Relaxed structures: Fm-3m KF(100) on Pnma SrV2O6(001)

5 cells of KF(100) on 2 of SrV2O6(001), with [011] along [010]; the film is strained by +3.6% and −2.3% in the plane and +0.0% along its normal. The learned potential PET-MAD placed the film on the substrate, for up to three pairs of terminations. DFT then relaxed up to 6 Å on each side of the interface, with the rest of the substrate held and the rest of the film rigid, and the same atoms of each slab alone.

The interface (35 F, 35 K, 72 O, 12 Sr and 24 V atoms), relaxed in r2SCAN+rVV10:
178
Lattice="3.6458 0 0 0 19.3261 0 0 0 50.4" pbc="T T F"
O 0.914 5.756 7.192
O 0.914 15.419 7.192
O 2.735 7.846 7.591
O 2.735 17.509 7.591
V 0.914 7.253 7.901
O 0.912 9.375 7.924
V 0.914 16.916 7.901
O 0.912 19.038 7.924
O 2.737 1.723 7.959
O 2.737 11.386 7.959
V 2.74 0.059 8.342
V 2.74 9.722 8.342
Sr 0.911 3.503 8.382
Sr 0.911 13.166 8.382
O 0.914 6.96 9.491
O 0.914 16.623 9.491
O 2.736 4.526 9.847
O 2.736 14.189 9.847
O 2.739 9.489 9.975
O 2.739 19.152 9.975
O 0.914 2.119 10.393
O 0.914 11.782 10.393
V 2.733 4.864 11.464
Sr 0.913 8.419 11.498
V 2.733 14.527 11.464
Sr 0.913 18.082 11.498
O 2.736 6.506 11.7
O 2.736 16.169 11.7
O 0.912 4.525 11.93
O 0.912 14.188 11.93
V 0.91 2.475 11.962
V 0.91 12.138 11.962
O 2.735 2.96 12.248
O 2.735 12.623 12.248
O 0.911 0.998 12.77
O 0.911 10.661 12.77
O 2.734 8.665 13.328
O 2.734 18.328 13.328
O 0.911 6.711 13.874
O 0.911 16.374 13.874
O 2.734 5.145 14.165
V 2.734 7.193 14.163
O 2.734 14.808 14.165
V 2.734 16.856 14.163
O 0.911 3.147 14.377
O 0.911 12.811 14.377
Sr 2.734 1.269 14.567
V 0.911 4.801 14.631
Sr 2.734 10.932 14.567
V 0.911 14.464 14.631
O 2.734 7.565 15.739
O 2.734 17.228 15.739
O 0.911 0.264 16.111
O 0.911 9.927 16.111
O 0.911 5.096 16.256
O 0.911 14.759 16.256
O 2.734 2.733 16.627
O 2.734 12.396 16.627
V 0.911 9.632 17.735
V 0.911 19.295 17.735
Sr 2.734 6.101 17.799
Sr 2.734 15.764 17.799
O 0.911 7.979 17.99
O 0.911 17.642 17.99
O 2.734 0.314 18.201
V 2.734 2.361 18.203
O 2.734 9.977 18.201
V 2.734 12.024 18.203
O 0.911 1.88 18.492
O 0.911 11.543 18.492
O 2.734 3.834 19.038
O 2.734 13.497 19.038
O 0.911 5.829 19.596
O 0.911 15.492 19.596
O 2.735 7.78 20.153
O 2.734 17.443 20.19
V 0.912 7.297 20.437
O 0.912 9.335 20.472
V 0.911 16.945 20.474
O 0.911 18.985 20.518
O 2.735 1.636 20.678
O 2.735 11.321 20.68
Sr 0.912 3.555 20.772
Sr 0.911 13.235 20.835
V 2.734 0.004 20.991
V 2.735 9.678 20.957
O 0.912 6.924 22.001
O 0.911 16.574 22.038
O 2.736 4.692 22.168
O 2.734 14.296 22.378
O 2.735 9.355 22.571
O 2.734 19.043 22.62
O 0.913 2.129 22.805
O 0.911 11.759 22.816
V 2.736 4.905 23.795
V 2.734 14.486 24.011
Sr 0.912 8.215 24.126
O 0.914 4.594 24.248
Sr 0.909 18.017 24.176
O 2.735 6.508 24.289
V 0.914 2.56 24.355
V 0.91 12.008 24.402
O 0.911 14.1 24.448
O 2.732 16.121 24.445
O 2.737 3.132 24.675
O 2.733 12.579 24.765
O 0.911 10.495 25.093
O 0.918 1.154 25.222
F 0.885 18.161 26.544
F 0.906 7.66 26.56
K 2.732 5.49 27.063
K 2.738 1.622 27.162
K 2.724 9.662 27.194
F 0.912 3.551 27.335
K 2.712 16.59 27.336
K 2.717 13.131 27.514
F 0.891 14.898 27.618
F 0.897 11.372 27.699
F 2.723 5.476 29.835
F 2.722 1.493 29.862
K 0.901 3.508 29.909
K 0.899 7.388 29.929
F 2.721 9.215 29.952
F 2.72 17.058 30.002
K 0.898 18.894 29.975
K 0.897 11.214 30.118
F 2.719 13.147 30.135
K 0.896 15.041 30.095
K 2.722 1.546 32.644
F 0.899 3.478 32.644
K 2.722 5.411 32.644
F 0.899 7.343 32.644
K 2.722 9.276 32.644
F 0.899 11.209 32.644
K 2.722 13.141 32.644
F 0.899 15.074 32.644
K 2.722 17.007 32.644
F 0.899 18.939 32.644
F 2.722 1.546 35.281
K 0.899 3.478 35.281
F 2.722 5.411 35.281
K 0.899 7.343 35.281
F 2.722 9.276 35.281
K 0.899 11.209 35.281
F 2.722 13.141 35.281
K 0.899 15.074 35.281
F 2.722 17.007 35.281
K 0.899 18.939 35.281
K 2.722 1.546 37.918
F 0.899 3.478 37.918
K 2.722 5.411 37.918
F 0.899 7.343 37.918
K 2.722 9.276 37.918
F 0.899 11.209 37.918
K 2.722 13.141 37.918
F 0.899 15.074 37.918
K 2.722 17.007 37.918
F 0.899 18.939 37.918
F 2.724 1.549 40.57
K 0.909 3.486 40.557
F 2.724 5.414 40.57
K 0.909 7.351 40.557
F 2.724 9.28 40.57
K 0.909 11.216 40.557
F 2.724 13.145 40.57
K 0.909 15.082 40.557
F 2.724 17.01 40.57
K 0.909 18.947 40.557
K 2.722 1.545 43.196
F 0.899 3.477 43.174
K 2.722 5.411 43.196
F 0.899 7.342 43.174
K 2.722 9.276 43.196
F 0.899 11.207 43.174
K 2.722 13.141 43.196
F 0.899 15.072 43.174
K 2.722 17.006 43.196
F 0.899 18.937 43.174

The strained slab of Fm-3m KF(100) alone (35 F and 35 K atoms), relaxed in r2SCAN+rVV10:
70
Lattice="3.6458 0 0 0 19.3261 0 0 0 30.24" pbc="T T F"
K 2.721 1.543 7.204
F 0.898 3.476 7.223
K 2.721 5.409 7.204
F 0.898 7.341 7.223
K 2.721 9.274 7.204
F 0.898 11.206 7.223
K 2.721 13.139 7.204
F 0.898 15.072 7.223
K 2.721 17.004 7.204
F 0.898 18.937 7.223
F 2.721 1.544 9.838
K 0.898 3.476 9.847
F 2.721 5.409 9.838
K 0.898 7.341 9.847
F 2.721 9.274 9.838
K 0.898 11.207 9.847
F 2.721 13.14 9.838
K 0.898 15.072 9.847
F 2.721 17.005 9.838
K 0.898 18.937 9.847
K 2.722 1.544 12.483
F 0.899 3.476 12.483
K 2.722 5.409 12.483
F 0.899 7.341 12.483
K 2.722 9.274 12.483
F 0.899 11.207 12.483
K 2.722 13.139 12.483
F 0.899 15.072 12.483
K 2.722 17.005 12.483
F 0.899 18.937 12.483
F 2.722 1.544 15.12
K 0.899 3.476 15.12
F 2.722 5.409 15.12
K 0.899 7.341 15.12
F 2.722 9.274 15.12
K 0.899 11.207 15.12
F 2.722 13.139 15.12
K 0.899 15.072 15.12
F 2.722 17.005 15.12
K 0.899 18.937 15.12
K 2.722 1.544 17.758
F 0.899 3.476 17.758
K 2.722 5.409 17.758
F 0.899 7.341 17.758
K 2.722 9.274 17.758
F 0.899 11.207 17.758
K 2.722 13.139 17.758
F 0.899 15.072 17.758
K 2.722 17.005 17.758
F 0.899 18.937 17.758
F 2.723 1.547 20.41
K 0.908 3.484 20.397
F 2.723 5.412 20.41
K 0.908 7.349 20.397
F 2.723 9.277 20.41
K 0.908 11.214 20.397
F 2.723 13.143 20.41
K 0.908 15.079 20.397
F 2.723 17.008 20.41
K 0.908 18.945 20.397
K 2.722 1.543 23.036
F 0.898 3.474 23.014
K 2.722 5.409 23.036
F 0.898 7.34 23.014
K 2.722 9.274 23.036
F 0.898 11.205 23.014
K 2.722 13.139 23.036
F 0.898 15.07 23.014
K 2.722 17.004 23.036
F 0.898 18.935 23.014
